Relaxed point defects in SrBa2In2Se6 (C2/m)

Each is one defect in a periodic cell, named by the atoms that it adds and removes. Nearby atoms may have rearranged, and its site needn't be the most stable one. Unless it was free, the lattice is the bulk crystal's, which may come from another functional.

Se in place of one Ba atom (Ba9In10Se31Sr5, charge +2), relaxed in r2SCAN+rVV10:
55
Lattice="-0.0309 0 11.1187 7.3221 -10.8497 0.1233 7.3221 10.8497 0.1233" pbc="T T T"
Sr 7.466 -2.213 0.157
Sr 7.467 2.206 0.156
Se 5.812 -4.329 1.643
Se 12.876 -2.172 1.601
Se 12.877 2.164 1.605
Se 5.814 4.32 1.641
Se 5.891 -0.003 1.814
Se 1.499 -0.004 2.589
Se 9.035 -2.229 2.832
Se 9.034 2.223 2.831
Se 8.836 -6.603 2.867
Se 8.837 6.597 2.867
Ba 4.02 -2.2 3.286
Ba 4.02 2.191 3.284
In 7.36 -8.721 3.373
In 7.357 8.711 3.369
Ba 11.416 -4.421 3.572
In 7.767 -0.004 3.564
Ba 11.436 -0.005 3.588
Ba 11.417 4.414 3.573
In 7.505 -4.321 3.758
In 7.506 4.317 3.758
Se 5.495 -4.195 5.408
Se 5.496 4.187 5.407
Se 13.048 -2.23 5.503
Se 13.048 2.22 5.504
Se 5.049 -0.004 5.6
Se 1.932 -1.885 5.927
Se 1.936 1.887 5.925
Se 9.113 -4.527 6.011
Se 8.717 -0.002 5.996
Se 9.115 4.519 6.01
Se 3.069 0.001 6.864
In 7.134 -4.332 7.739
In 7.137 4.324 7.738
In 7.09 -8.722 7.815
In 7.094 8.719 7.816
Ba 10.507 -2.23 7.912
Ba 10.507 2.226 7.912
Ba 3.303 -4.225 7.956
In 6.978 -0.003 7.967
Ba 3.304 4.22 7.959
Se 5.716 6.492 8.548
Se 5.712 -6.498 8.551
Se 12.917 -0.004 8.634
Se 5.748 -2.195 8.686
Se 5.748 2.188 8.687
Se 1.529 -2.131 9.615
Se 1.527 2.125 9.61
Se 8.959 -4.383 9.775
Se 8.976 -0.003 9.78
Se 8.959 4.376 9.775
Sr 7.295 -6.519 11.218
Sr 7.297 6.511 11.217
Sr 14.536 -0.002 11.256

Se in place of one Ba atom (Ba9In10Se31Sr5, charge -2), relaxed in r2SCAN+rVV10:
55
Lattice="-0.0309 0 11.1187 7.3221 -10.8497 0.1233 7.3221 10.8497 0.1233" pbc="T T T"
Sr 7.269 -6.414 0.157
Se 5.682 -0.09 1.508
Se 5.694 4.348 1.499
Se 5.641 -4.291 1.551
Se 13.087 -2.173 1.67
Se 13.102 2.142 1.681
Se 8.822 -2.177 2.723
Se 8.816 2.124 2.661
Se 8.85 6.444 2.731
Se 8.812 -6.467 2.796
Se 1.431 -0.096 2.802
Ba 3.945 2.123 3.142
Ba 11.349 -4.34 3.409
Ba 3.975 -2.171 3.401
Ba 11.346 -0.045 3.393
Ba 11.321 4.304 3.403
In 7.459 -0.005 3.633
In 7.465 4.3 3.582
In 7.468 -8.696 3.708
In 7.455 -4.315 3.654
In 7.438 8.584 3.751
Se 5.475 4.324 5.222
Se 5.477 -4.441 5.304
Se 5.482 0.013 5.259
Se 12.703 2.108 5.418
Se 12.71 -2.178 5.473
Se 1.742 -2.262 5.829
Se 1.788 2.086 5.804
Se 9.166 4.321 5.933
Se 9.154 -4.348 5.959
Se 9.17 -0.018 5.953
In 7.095 -8.858 7.472
In 7.064 -0.027 7.524
In 7.201 4.302 7.621
In 7.215 -4.379 7.68
Ba 3.314 4.22 7.747
In 7.208 8.647 7.723
Ba 3.306 -4.276 7.83
Ba 10.598 -2.185 7.968
Ba 10.578 2.152 7.971
Se 5.823 2.19 8.347
Se 5.824 -2.252 8.416
Se 5.905 -6.63 8.486
Se 5.766 6.444 8.464
Se 13.136 -0.026 8.744
Se 1.61 -2.263 9.617
Se 8.858 -0.009 9.697
Se 8.858 -8.444 9.788
Se 8.997 -4.373 9.774
Se 8.962 4.315 9.759
Se 3.282 1.278 10.924
Sr 7.266 -2.186 11.126
Sr 0.316 0.012 11.101
Sr 7.118 2.136 11.097
Sr 7.29 6.491 11.161

Se in place of one Ba atom (Ba9In10Se31Sr5, charge -4), relaxed in r2SCAN+rVV10:
55
Lattice="-0.0309 0 11.1187 7.3221 -10.8497 0.1233 7.3221 10.8497 0.1233" pbc="T T T"
Sr 7.134 6.426 0.137
Sr 7.438 -2.185 0.179
Se 5.663 -4.281 1.544
Se 5.674 -0.047 1.512
Se 12.85 -2.18 1.645
Se 5.598 4.235 1.57
Se 12.964 2.189 1.731
Se 1.587 0.293 2.489
Se 8.914 6.217 2.596
Se 8.894 2.124 2.746
Se 8.81 -6.388 2.755
Se 8.887 -2.185 2.867
Ba 3.824 -2.163 3.35
Ba 4.037 2.12 3.438
Ba 11.347 -4.361 3.535
Ba 11.37 4.351 3.514
In 7.47 0.008 3.631
Ba 11.36 -0.032 3.575
In 7.517 4.277 3.624
In 7.439 8.669 3.612
In 7.503 -8.604 3.7
In 7.427 -4.292 3.677
Se 5.453 -4.296 5.329
Se 5.524 -0.113 5.293
Se 5.55 4.325 5.317
Se 12.78 2.148 5.495
Se 12.625 -2.225 5.589
Se 1.731 2.269 5.791
Se 1.715 -1.655 5.916
Se 9.179 4.494 6.033
Se 9.17 -4.42 6.058
Se 9.207 0.038 6.083
Se 3.315 -0.744 7.435
In 7.076 -0.04 7.595
In 7.194 -8.746 7.708
In 7.211 4.343 7.735
In 7.051 8.715 7.737
In 7.308 -4.447 7.827
Ba 3.301 -3.93 7.852
Ba 3.297 4.114 7.884
Ba 10.545 -2.201 8.047
Ba 10.569 2.249 8.007
Se 5.747 -6.479 8.523
Se 5.85 2.167 8.481
Se 5.692 6.408 8.535
Se 6.063 -2.302 8.597
Se 12.976 0.046 8.715
Se 1.476 2.177 9.675
Se 8.925 0.029 9.818
Se 8.939 4.403 9.827
Se 9.084 -4.469 9.938
Se 8.614 8.564 9.895
Sr 7.222 -6.518 11.232
Sr 7.265 2.155 11.206
Sr 14.55 0.001 11.347

Se in place of one Ba atom (Ba9In10Se31Sr5, charge +1, atomic moments summing to 0.7 μB), relaxed in r2SCAN+rVV10:
55
Lattice="-0.0309 0 11.1187 7.3221 -10.8497 0.1233 7.3221 10.8497 0.1233" pbc="T T T"
Sr 7.324 -6.518 0.126
Sr 7.415 -2.19 0.134
Sr 7.417 2.183 0.134
Sr 7.327 6.511 0.128
Se 5.763 -4.358 1.624
Se 12.849 -2.16 1.589
Se 5.805 -0.003 1.612
Se 12.848 2.153 1.589
Se 5.765 4.35 1.625
Se 1.491 -0.003 2.615
Se 8.824 -6.635 2.897
Se 8.883 -2.212 2.875
Se 8.882 2.205 2.875
Se 8.823 6.631 2.9
Ba 4.084 -2.159 3.316
Ba 4.083 2.152 3.315
In 7.322 -8.742 3.37
In 7.32 8.737 3.372
Ba 11.348 -4.386 3.544
Ba 11.347 4.378 3.544
Ba 11.327 -0.004 3.572
In 7.514 -0.004 3.706
In 7.47 -4.356 3.755
In 7.47 4.35 3.758
Se 5.464 -4.3 5.393
Se 5.47 -0.003 5.395
Se 5.463 4.293 5.394
Se 13.018 -2.207 5.491
Se 13.019 2.197 5.49
Se 9.121 -4.535 6.032
Se 1.982 -1.867 5.968
Se 9.058 -0.003 6.014
Se 1.982 1.864 5.967
Se 9.122 4.529 6.033
Se 2.924 -0.001 7.047
In 7.155 -4.34 7.744
In 7.051 -0.003 7.738
In 7.157 4.332 7.745
In 7.131 -8.713 7.792
In 7.131 8.707 7.793
Ba 3.336 -4.229 7.982
Ba 10.539 -2.23 7.97
Ba 10.539 2.224 7.969
Ba 3.335 4.222 7.983
Se 5.749 -6.51 8.562
Se 5.806 -2.19 8.594
Se 12.981 -0.003 8.631
Se 5.805 2.183 8.595
Se 5.75 6.502 8.563
Se 1.539 -2.15 9.647
Se 1.538 2.144 9.646
Se 8.966 -4.394 9.813
Se 8.946 -0.004 9.76
Se 8.967 4.388 9.815
Sr 14.551 -0.002 11.272

Se in place of one Ba atom (Ba9In10Se31Sr5, charge -1, atomic moments summing to 0.6 μB), loosely relaxed in r2SCAN+rVV10:
55
Lattice="-0.0309 0 11.1187 7.3221 -10.8497 0.1233 7.3221 10.8497 0.1233" pbc="T T T"
Se 3.221 1.117 0.076
Sr 7.323 -6.45 0.154
Se 5.683 -4.321 1.539
Se 5.706 -0.054 1.51
Se 5.707 4.336 1.515
Se 13.096 -2.185 1.7
Se 13.111 2.131 1.671
Se 8.815 -2.179 2.728
Se 1.558 -0.009 2.659
Se 8.822 2.128 2.701
Se 8.858 6.464 2.72
Se 8.852 -6.49 2.805
Ba 4.033 2.159 3.293
Ba 11.349 -4.344 3.431
Ba 4.017 -2.192 3.374
Ba 11.326 -0.047 3.392
Ba 11.316 4.313 3.374
In 7.474 4.318 3.603
In 7.498 -8.68 3.685
In 7.465 -4.337 3.653
In 7.485 -0.009 3.684
In 7.481 8.604 3.715
Se 5.481 -4.464 5.302
Se 5.485 -0.017 5.285
Se 5.49 4.355 5.268
Se 12.686 2.122 5.357
Se 12.745 -2.169 5.459
Se 1.754 -2.073 5.766
Se 1.771 2.047 5.847
Se 9.132 4.354 5.929
Se 9.146 -4.359 5.953
Se 9.155 -0.013 5.962
In 6.995 -8.837 7.376
In 7.049 -0.034 7.557
In 7.168 4.299 7.643
In 7.17 8.663 7.638
In 7.201 -4.379 7.67
Ba 3.293 4.23 7.748
Ba 3.265 -4.219 7.76
Ba 10.581 -2.193 7.948
Ba 10.55 2.172 7.945
Se 5.806 -2.263 8.43
Se 5.777 2.174 8.419
Se 5.93 -6.656 8.501
Se 5.747 6.457 8.458
Se 13.086 0.004 8.677
Se 1.552 -2.23 9.547
Se 8.862 -0.014 9.687
Se 8.971 4.347 9.729
Se 8.993 -4.393 9.758
Se 1.659 2.263 9.762
Sr 7.276 -2.196 11.122
Sr 0.1 -0.074 11.051
Sr 7.227 2.16 11.12
Sr 7.294 6.486 11.143

Se in place of one Sr atom (Ba10In10Se31Sr4, charge +2), loosely relaxed in r2SCAN+rVV10:
55
Lattice="-0.0309 0 11.1187 7.3221 -10.8497 0.1233 7.3221 10.8497 0.1233" pbc="T T T"
Se 0.001 0.002 0.005
Se 13.165 -1.916 1.518
Se 13.165 1.918 1.517
Se 5.7 -4.399 1.593
Se 5.727 0 1.592
Se 5.699 4.399 1.593
Se 1.479 0.001 2.414
Se 8.821 -6.563 2.827
Se 8.837 -2.199 2.81
Se 8.836 2.201 2.81
Se 8.821 6.566 2.827
Ba 4.065 -2.182 3.352
Ba 11.272 0.001 3.415
Ba 4.065 2.182 3.352
Ba 11.329 -4.321 3.498
Ba 11.328 4.322 3.497
In 7.491 -8.719 3.672
In 7.462 -4.363 3.691
In 7.467 0 3.696
In 7.462 4.365 3.69
In 7.489 8.721 3.673
Se 5.473 -4.374 5.369
Se 12.806 -2.07 5.443
Se 5.477 -0.001 5.376
Se 12.807 2.071 5.442
Se 5.474 4.373 5.369
Se 1.807 -2.067 5.907
Se 1.807 2.071 5.906
Se 9.14 -4.376 5.985
Se 9.137 0.002 5.979
Se 9.141 4.378 5.986
In 7.125 -8.719 7.679
In 7.151 -4.364 7.664
In 7.147 0 7.661
In 7.152 4.364 7.664
In 7.126 8.72 7.681
Ba 3.285 -4.318 7.858
Ba 3.344 0.002 7.937
Ba 3.285 4.32 7.858
Ba 10.553 -2.181 8.001
Ba 10.552 2.184 8.002
Se 5.793 -6.564 8.528
Se 5.78 -2.2 8.55
Se 5.781 2.2 8.549
Se 5.793 6.564 8.528
Se 13.146 0.001 8.946
Se 8.914 -4.397 9.762
Se 1.446 -1.914 9.834
Se 8.887 0.001 9.763
Se 1.446 1.916 9.834
Se 8.913 4.399 9.763
Sr 7.292 -6.528 11.236
Sr 7.292 -2.19 11.239
Sr 7.292 2.191 11.239
Sr 7.29 6.529 11.237

Se in place of one Sr atom (Ba10In10Se31Sr4, charge -2), relaxed in r2SCAN+rVV10:
55
Lattice="-0.0309 0 11.1187 7.3221 -10.8497 0.1233 7.3221 10.8497 0.1233" pbc="T T T"
Sr 7.439 -6.834 0.186
Se 1.702 1.093 0.57
Se 5.67 4.341 1.511
Se 5.699 -4.4 1.559
Se 5.709 -0.049 1.554
Se 12.958 -2.219 1.731
Se 12.898 2.192 1.821
Se 8.833 -2.155 2.797
Se 8.828 2.136 2.76
Se 8.82 6.438 2.763
Se 8.781 -6.426 2.897
Se 1.42 -0.027 2.901
Ba 3.876 2.121 3.15
Ba 3.961 -2.19 3.311
Ba 11.31 -4.361 3.5
Ba 11.376 -0.027 3.489
Ba 11.309 4.346 3.523
In 7.431 4.286 3.598
In 7.356 8.584 3.618
In 7.348 -8.652 3.678
In 7.417 -4.292 3.671
In 7.443 -0.005 3.656
Se 5.436 -0.001 5.305
Se 5.463 4.248 5.278
Se 5.455 -4.32 5.374
Se 12.761 -2.21 5.539
Se 12.703 2.181 5.559
Se 1.744 -2.236 5.784
Se 1.719 2.219 5.821
Se 9.075 -4.21 6.017
Se 9.105 0.002 6.002
Se 9.082 4.261 5.98
In 7.102 -0.024 7.645
In 7.065 -8.753 7.663
In 7.133 -4.381 7.741
In 7.116 4.309 7.663
Ba 3.295 4.429 7.7
In 7.148 8.729 7.713
Ba 3.231 -4.388 7.819
Ba 3.207 -0.055 7.802
Ba 10.62 -2.141 8.057
Ba 10.597 2.13 8.051
Se 5.748 -2.187 8.544
Se 5.731 2.141 8.507
Se 5.753 6.47 8.514
Se 5.761 -6.527 8.635
Se 13.142 -0.008 8.852
Se 1.768 2.288 9.357
Se 1.619 -2.236 9.547
Se 8.914 -4.405 9.805
Se 8.853 -0.025 9.781
Se 8.868 4.318 9.769
Sr 7.272 -2.249 11.231
Sr 7.233 2.157 11.206
Sr 7.267 6.614 11.194

Se in place of one Sr atom (Ba10In10Se31Sr4, charge +1, atomic moments summing to 0.7 μB), relaxed in r2SCAN+rVV10:
55
Lattice="-0.0309 0 11.1187 7.3221 -10.8497 0.1233 7.3221 10.8497 0.1233" pbc="T T T"
Se 7.321 -10.848 0.123
Se 5.71 -4.392 1.583
Se 13.232 -1.892 1.565
Se 5.738 0.001 1.608
Se 13.233 1.893 1.564
Se 5.711 4.393 1.584
Se 1.642 0.001 2.73
Se 8.846 -6.552 2.817
Se 8.841 -2.201 2.807
Se 8.841 2.203 2.808
Se 8.845 6.554 2.819
Ba 4.069 -2.183 3.394
Ba 11.316 0 3.431
Ba 4.069 2.183 3.394
Ba 11.339 -4.319 3.461
Ba 11.338 4.322 3.461
In 7.536 -8.744 3.687
In 7.47 -4.378 3.686
In 7.479 0.001 3.696
In 7.47 4.38 3.687
In 7.535 8.747 3.688
Se 5.478 -4.385 5.368
Se 12.807 -2.149 5.396
Se 5.49 0 5.39
Se 12.807 2.149 5.395
Se 5.478 4.386 5.369
Se 9.136 -4.386 5.986
Se 1.807 -2.147 5.956
Se 9.124 0.001 5.965
Se 1.808 2.15 5.956
Se 9.137 4.389 5.986
In 7.08 -8.743 7.667
In 7.144 -4.38 7.668
In 7.135 0.001 7.66
In 7.144 4.38 7.668
In 7.08 8.743 7.668
Ba 3.276 -4.32 7.895
Ba 3.299 0.002 7.924
Ba 3.276 4.321 7.895
Ba 10.549 -2.182 7.96
Ba 10.548 2.184 7.96
Se 5.769 -6.553 8.537
Se 5.775 -2.202 8.549
Se 5.774 2.202 8.549
Se 5.769 6.552 8.538
Se 12.979 0 8.628
Se 8.877 0 9.747
Se 8.903 -4.391 9.771
Se 1.381 -1.893 9.788
Se 1.38 1.894 9.788
Se 8.903 4.393 9.772
Sr 7.291 -6.555 11.236
Sr 7.292 -2.188 11.238
Sr 7.292 2.189 11.238
Sr 7.292 6.557 11.237

Se in place of one Sr atom (Ba10In10Se31Sr4, charge -1, atomic moments summing to 0.6 μB), relaxed in r2SCAN+rVV10:
55
Lattice="-0.0309 0 11.1187 7.3221 -10.8497 0.1233 7.3221 10.8497 0.1233" pbc="T T T"
Sr 7.408 -6.609 0.152
Se 1.269 1.055 0.573
Se 5.684 4.33 1.545
Se 5.698 -4.382 1.554
Se 5.669 -0.026 1.551
Se 12.994 -2.222 1.738
Se 13.132 2.107 1.752
Se 8.85 2.123 2.743
Se 8.823 -2.161 2.779
Se 8.844 6.43 2.775
Se 8.814 -6.439 2.876
Se 1.414 -0.054 2.918
Ba 3.918 2.138 3.242
Ba 3.977 -2.207 3.336
Ba 11.333 -4.352 3.51
Ba 11.393 -0.055 3.461
Ba 11.329 4.309 3.452
In 7.452 4.28 3.622
In 7.439 -4.297 3.678
In 7.45 -0.007 3.652
In 7.359 8.548 3.652
In 7.424 -8.607 3.774
Se 5.452 -4.376 5.343
Se 5.445 -0.006 5.307
Se 5.467 4.258 5.306
Se 12.699 2.17 5.507
Se 12.763 -2.197 5.55
Se 1.748 -2.216 5.802
Se 1.741 2.22 5.873
Se 9.09 -4.255 6.01
Se 9.106 -0.004 5.974
Se 9.095 4.262 5.959
In 7.11 -0.019 7.633
In 7.031 -8.772 7.65
In 7.127 -4.38 7.702
In 7.124 4.312 7.653
In 7.154 8.739 7.74
Ba 3.226 -4.383 7.811
Ba 3.22 -0.06 7.801
Ba 3.298 4.416 7.774
Ba 10.615 -2.136 8.028
Ba 10.573 2.132 8.022
Se 5.749 -2.196 8.511
Se 5.722 2.141 8.508
Se 5.767 6.482 8.521
Se 5.763 -6.537 8.596
Se 13.119 0.002 8.847
Se 1.651 2.242 9.438
Se 1.638 -2.212 9.574
Se 8.912 -4.359 9.784
Se 8.848 -0.018 9.761
Se 8.87 4.321 9.756
Sr 7.252 -2.204 11.212
Sr 7.237 2.165 11.2
Sr 7.286 6.605 11.206

Se in place of one In atom (Ba10In9Se31Sr5, charge +1), loosely relaxed in r2SCAN+rVV10:
55
Lattice="-0.0309 0 11.1187 7.3221 -10.8497 0.1233 7.3221 10.8497 0.1233" pbc="T T T"
Sr 0.029 -0.002 0.005
Sr 7.335 -6.509 0.126
Sr 7.291 -2.193 0.139
Sr 7.293 2.189 0.141
Sr 7.336 6.505 0.129
Se 5.707 -4.338 1.602
Se 5.649 -0.002 1.559
Se 5.707 4.333 1.603
Se 13.037 -2.175 1.705
Se 13.037 2.172 1.705
Se 1.52 -0.001 2.705
Se 8.845 -6.499 2.817
Se 8.85 -2.132 2.827
Se 8.85 2.129 2.829
Se 8.845 6.498 2.82
Ba 4.005 -2.188 3.379
Ba 4.004 2.184 3.379
Ba 11.359 -4.339 3.497
Ba 11.392 -0.001 3.453
Ba 11.357 4.334 3.496
In 7.418 -0.002 3.594
In 7.468 -8.678 3.689
In 7.477 -4.337 3.686
In 7.478 4.334 3.687
In 7.466 8.677 3.69
Se 5.503 -4.338 5.379
Se 5.525 -0.001 5.367
Se 5.504 4.332 5.38
Se 12.793 -2.157 5.497
Se 12.794 2.151 5.497
Se 1.8 -2.18 5.871
Se 1.8 2.178 5.87
Se 9.15 -4.319 5.986
Se 9.149 4.316 5.987
Se 9.04 -0.001 6.067
Se 7.163 0 7.62
In 7.148 -8.682 7.684
In 7.16 -4.366 7.659
In 7.162 4.361 7.661
In 7.147 8.679 7.686
Ba 3.272 -4.348 7.863
Ba 3.264 0 7.869
Ba 3.27 4.342 7.862
Ba 10.632 -2.208 8.005
Ba 10.632 2.206 8.005
Se 5.795 -2.155 8.54
Se 5.796 2.147 8.542
Se 5.779 -6.507 8.561
Se 5.78 6.502 8.562
Se 13.09 -0.002 8.695
Se 1.601 -2.178 9.649
Se 8.803 -0.002 9.637
Se 1.6 2.174 9.65
Se 8.901 -4.324 9.765
Se 8.901 4.321 9.768

Ba in place of one Se atom (Ba11In10Se29Sr5, charge +2), loosely relaxed in r2SCAN+rVV10:
55
Lattice="-0.0309 0 11.1187 7.3221 -10.8497 0.1233 7.3221 10.8497 0.1233" pbc="T T T"
Sr 0.333 -0.002 0.144
Sr 7.417 -6.508 0.249
Sr 7.422 6.505 0.251
Ba 10.991 -0.005 1.148
Se 5.289 -0.001 1.197
Se 5.723 -4.326 1.675
Se 5.725 4.324 1.676
Se 13.139 -2.18 1.817
Se 13.135 2.174 1.817
Se 8.788 -1.991 2.788
Se 8.79 1.989 2.781
Se 1.499 0 2.931
Se 8.793 -6.477 3.019
Se 8.795 6.476 3.023
In 7.045 0 3.059
Ba 3.936 -2.224 3.415
Ba 3.936 2.224 3.416
Ba 11.336 -4.288 3.547
Ba 11.336 4.288 3.547
In 7.427 -4.32 3.771
In 7.428 4.319 3.77
In 7.386 -8.733 3.902
In 7.383 8.734 3.904
Ba 10.271 0.006 5.047
Se 5.595 -0.001 5.146
Se 5.446 -4.427 5.426
Se 5.449 4.429 5.426
Se 12.672 -2.1 5.678
Se 12.679 2.1 5.681
Se 9.119 -3.966 6.032
Se 1.705 -2.209 5.987
Se 1.711 2.211 5.986
Se 9.12 3.951 6.029
In 7.498 -0.005 7.323
In 7.129 -4.271 7.711
In 7.129 4.266 7.708
In 7.123 -8.668 7.872
Ba 3.273 -4.376 7.885
Ba 3.342 -0.001 7.856
Ba 3.276 4.374 7.889
In 7.121 8.667 7.876
Ba 10.647 -2.251 8.347
Se 5.832 -2.082 8.401
Se 5.833 2.078 8.398
Ba 10.65 2.248 8.352
Se 5.809 -6.47 8.693
Se 5.811 6.468 8.695
Se 13.051 -0.003 9.004
Se 1.687 -2.19 9.719
Se 1.684 2.187 9.717
Se 8.892 -4.355 9.853
Se 8.891 4.353 9.85
Se 8.936 -0.002 9.984
Sr 7.107 -2.2 11.132
Sr 7.107 2.198 11.13

Ba in place of one Se atom (Ba11In10Se29Sr5, charge +4), loosely relaxed in r2SCAN+rVV10:
55
Lattice="-0.0309 0 11.1187 7.3221 -10.8497 0.1233 7.3221 10.8497 0.1233" pbc="T T T"
Se 5.504 0.061 1.366
Se 5.649 -4.305 1.526
Se 5.749 4.344 1.616
Se 13.083 2.216 1.667
Se 13.187 -2.142 1.76
Se 8.958 -2.085 2.507
Se 8.893 -6.488 2.697
Se 1.563 0.029 2.701
Se 8.929 2.117 2.653
Se 8.871 6.524 2.829
In 7.461 0.024 3.062
Ba 4.014 -2.139 3.373
Ba 11.496 0.095 3.401
Ba 4.028 2.212 3.409
Ba 11.324 4.34 3.438
In 7.422 -4.395 3.511
Ba 11.392 -4.343 3.478
In 7.489 -8.637 3.655
In 7.485 4.355 3.674
In 7.616 8.712 3.76
Se 5.431 -4.342 5.248
Se 6.025 0.003 5.202
Se 12.837 -2.105 5.401
Se 5.471 4.438 5.392
Se 12.781 2.158 5.507
Se 8.984 -4.331 5.762
Se 1.751 2.256 5.798
Se 1.725 -2.149 5.897
Se 9.058 4.096 5.916
Ba 10.455 -2.091 7.284
In 6.989 -4.25 7.469
In 7.089 -8.602 7.629
In 7.027 4.317 7.59
Ba 3.155 -4.357 7.735
In 6.786 0.078 7.681
Ba 3.085 0.056 7.818
Ba 3.166 4.437 7.786
In 7.048 8.712 7.754
Ba 10.718 2.341 8.05
Se 5.533 -2.133 8.397
Se 5.77 -6.387 8.524
Se 5.543 2.211 8.554
Se 5.53 6.688 8.638
Se 12.919 -0.034 8.769
Se 8.817 0.004 9.288
Se 8.82 -4.11 9.558
Se 1.571 -2.161 9.608
Se 1.504 2.25 9.551
Se 8.754 4.367 9.632
Ba 10.961 -2.06 10.786
Sr 6.939 -2.167 11.057
Sr 0.113 0.066 11.109
Sr 7.21 2.232 11.139
Sr 7.305 -6.427 11.181
Sr 7.373 6.525 11.235

Ba in place of one Se atom (Ba11In10Se29Sr5, charge +3, atomic moments summing to 0.5 μB), relaxed in r2SCAN+rVV10:
55
Lattice="-0.0309 0 11.1187 7.3221 -10.8497 0.1233 7.3221 10.8497 0.1233" pbc="T T T"
Sr 0.353 -0.001 0.165
Sr 7.424 -6.506 0.273
Sr 7.425 6.504 0.273
Ba 11.014 -0.002 0.995
Se 5.308 -0.001 1.236
Se 5.725 -4.32 1.696
Se 5.725 4.318 1.696
Se 13.134 -2.158 1.816
Se 13.133 2.154 1.816
Se 8.863 -1.98 2.703
Se 8.864 1.979 2.7
Se 1.53 -0.001 2.943
Se 8.806 -6.475 3.046
In 7.14 0 3.007
Se 8.806 6.473 3.046
Ba 3.96 -2.224 3.457
Ba 3.96 2.222 3.457
Ba 11.352 -4.267 3.557
Ba 11.352 4.265 3.557
In 7.436 -4.316 3.764
In 7.436 4.314 3.763
In 7.388 -8.745 3.894
In 7.388 8.743 3.895
Ba 10.211 0.002 5.069
Se 5.783 -0.002 5.172
Se 5.46 -4.429 5.444
Se 5.461 4.428 5.444
Se 12.686 -2.07 5.686
Se 12.688 2.068 5.687
Se 9.09 -3.791 5.998
Se 1.708 -2.221 5.981
Se 1.71 2.22 5.981
Se 9.089 3.783 5.997
In 7.202 -0.002 7.534
In 7.122 -4.232 7.691
In 7.122 4.23 7.69
In 7.127 -8.654 7.875
Ba 3.233 -4.4 7.866
Ba 3.236 -0.002 7.882
Ba 3.234 4.398 7.867
In 7.126 8.651 7.876
Ba 10.758 -2.326 8.35
Ba 10.76 2.324 8.351
Se 5.715 -2.097 8.458
Se 5.716 2.093 8.456
Se 5.841 -6.432 8.703
Se 5.84 6.43 8.704
Se 13.053 -0.002 9.03
Se 1.673 -2.209 9.722
Se 8.898 -0.001 9.749
Se 1.672 2.206 9.722
Se 8.861 -4.33 9.827
Se 8.861 4.328 9.825
Sr 7.093 -2.217 11.144
Sr 7.093 2.215 11.143

Ba in place of one In atom (Ba11In9Se30Sr5, charge -1), loosely relaxed in r2SCAN+rVV10:
55
Lattice="-0.0309 0 11.1187 7.3221 -10.8497 0.1233 7.3221 10.8497 0.1233" pbc="T T T"
Sr 7.42 -2.169 0.161
Sr 7.423 2.166 0.165
Se 5.734 -4.364 1.591
Se 5.774 -0.002 1.551
Se 5.734 4.359 1.593
Se 13.059 -2.218 1.664
Se 13.058 2.214 1.664
Se 1.505 -0.002 2.641
Se 8.845 -6.487 2.82
Se 8.84 -2.205 2.848
Se 8.845 6.485 2.823
Se 8.84 2.201 2.85
Ba 4.004 -2.183 3.238
Ba 4.004 2.178 3.239
Ba 11.374 -0.003 3.316
Ba 11.335 -4.337 3.503
Ba 11.333 4.334 3.502
In 7.484 -8.666 3.657
In 7.436 -4.337 3.717
In 7.436 4.334 3.718
In 7.483 8.664 3.658
In 7.512 -0.003 3.754
Se 5.3 -0.005 5.182
Se 5.416 -4.316 5.362
Se 12.822 -2.161 5.436
Se 12.822 2.155 5.435
Se 5.416 4.311 5.362
Se 1.834 -2.159 5.842
Se 9.47 -0.004 5.808
Se 1.833 2.157 5.841
Se 9.037 -4.251 6.027
Se 9.035 4.248 6.03
In 7.165 -8.677 7.627
In 7.164 8.672 7.627
In 7.068 -4.332 7.743
Ba 7.1 0.002 7.696
In 7.067 4.328 7.748
Ba 3.192 -4.402 7.831
Ba 3.19 4.397 7.83
Ba 3.261 -0.001 7.881
Ba 10.648 -2.14 8.007
Ba 10.648 2.138 8.007
Se 5.777 -6.563 8.54
Se 5.776 6.559 8.542
Se 13.148 -0.002 8.616
Se 5.535 -2.48 8.832
Se 5.533 2.479 8.84
Se 1.583 -2.176 9.632
Se 1.583 2.171 9.633
Se 8.941 -4.326 9.783
Se 8.943 4.324 9.786
Se 9.247 -0.002 10.069
Sr 7.323 -6.488 11.222
Sr 7.324 6.484 11.224
Sr 14.599 -0.002 11.326

Sr in place of one Se atom (Ba10In10Se29Sr6, charge +2), relaxed in r2SCAN+rVV10:
55
Lattice="-0.0309 0 11.1187 7.3221 -10.8497 0.1233 7.3221 10.8497 0.1233" pbc="T T T"
Sr 0.052 -0.038 0.007
Sr 7.37 -6.656 0.135
Sr 7.395 6.545 0.148
Se 5.409 0.08 1.038
Se 5.471 -4.365 1.085
Se 5.702 4.381 1.597
Se 12.981 -2.194 1.708
Se 13.012 2.154 1.702
Se 1.391 0.04 2.758
Se 8.721 -6.414 2.906
Se 8.725 2.06 2.943
Se 8.721 6.485 2.922
Ba 3.803 -2.158 2.991
Se 8.564 -2.106 2.965
In 6.999 0.142 3.042
In 7.065 -4.439 3.103
Ba 3.867 2.248 3.185
Ba 11.333 -0.002 3.392
Ba 11.209 4.305 3.351
Ba 11.297 -4.33 3.59
In 7.362 -8.663 3.772
In 7.367 4.319 3.757
In 7.349 8.699 3.764
Se 5.377 -4.308 5.023
Se 5.352 0.034 4.997
Se 5.411 4.286 5.401
Se 12.689 2.195 5.515
Se 12.688 -2.1 5.564
Sr 7.251 -2.119 5.736
Se 1.837 -2.148 5.835
Se 1.863 2.26 5.858
Se 9.188 4.178 6.016
Se 9.273 -4.208 6.39
In 7.271 -8.683 7.673
In 7.249 4.313 7.699
In 7.272 8.692 7.703
Ba 3.371 -4.328 7.794
Ba 3.43 0.005 7.819
In 7.806 0.255 7.879
Ba 3.442 4.313 8.028
Ba 10.794 2.25 8.22
In 7.543 -4.437 8.295
Se 5.933 -6.47 8.51
Se 6.007 -2.256 8.49
Ba 10.832 -2.189 8.474
Se 5.929 6.506 8.547
Se 5.939 2.145 8.557
Se 13.224 0.031 8.664
Se 1.731 -2.154 9.663
Se 1.694 2.117 9.665
Se 9.046 4.416 9.81
Se 9.253 0.094 10.233
Se 9.204 -4.399 10.303
Sr 7.337 -2.101 11.194
Sr 7.374 2.313 11.229
